Relaxed structures: Hf2Mn3Fe

In Hf2Mn3Fe, every Mn atom was replaced by Ti, Cr or Re. Each began in the structure of Hf2Mn3Fe, and the atoms and the lattice relaxed within its symmetry.

Hf2Mn3Fe (R-3m), spin-polarized, relaxed in r2SCAN (VASP):
{"group": "R-3m", "cell": {"a": 4.982, "c": 12.006}, "sites": [["Fe", "3a", 0, 0, 0], ["Hf", "6c", 0, 0, 0.3749], ["Mn", "9d", 0, 0.5, 0.5]]}

Hf2Ti3Fe (R-3m), relaxed in PBEsol (VASP):
{"group": "R-3m", "cell": {"a": 5.501, "c": 11.414}, "sites": [["Fe", "3a", 0, 0, 0], ["Hf", "6c", 0, 0, 0.3754], ["Ti", "9d", 0, 0.5, 0.5]]}

Hf2Cr3Fe (R-3m), spin-polarized, relaxed in PBEsol (VASP):
{"group": "R-3m", "cell": {"a": 4.852, "c": 12.33}, "sites": [["Cr", "9d", 0, 0.5, 0.5], ["Fe", "3a", 0, 0, 0], ["Hf", "6c", 0, 0, 0.3746]]}

Hf2Re3Fe (R-3m), spin-polarized, relaxed in r2SCAN (VASP):
{"group": "R-3m", "cell": {"a": 5.191, "c": 12.692}, "sites": [["Fe", "3a", 0, 0, 0], ["Hf", "6c", 0, 0, 0.3763], ["Re", "9d", 0, 0.5, 0.5]]}

Hf2Re3Fe (R-3m), held on the lattice of Hf2Mn3Fe, spin-polarized, relaxed in r2SCAN (VASP):
{"group": "R-3m", "cell": {"a": 4.983, "c": 12.002}, "sites": [["Fe", "3a", 0, 0, 0], ["Hf", "6c", 0, 0, 0.3754], ["Re", "9d", 0, 0.5, 0.5]]}

Hf2Re3Fe (R-3m), held on the lattice of Hf2Mn3Fe, spin-polarized, relaxed in PBEsol (VASP):
{"group": "R-3m", "cell": {"a": 4.817, "c": 12.097}, "sites": [["Fe", "3a", 0, 0, 0], ["Hf", "6c", 0, 0, 0.3741], ["Re", "9d", 0, 0.5, 0.5]]}
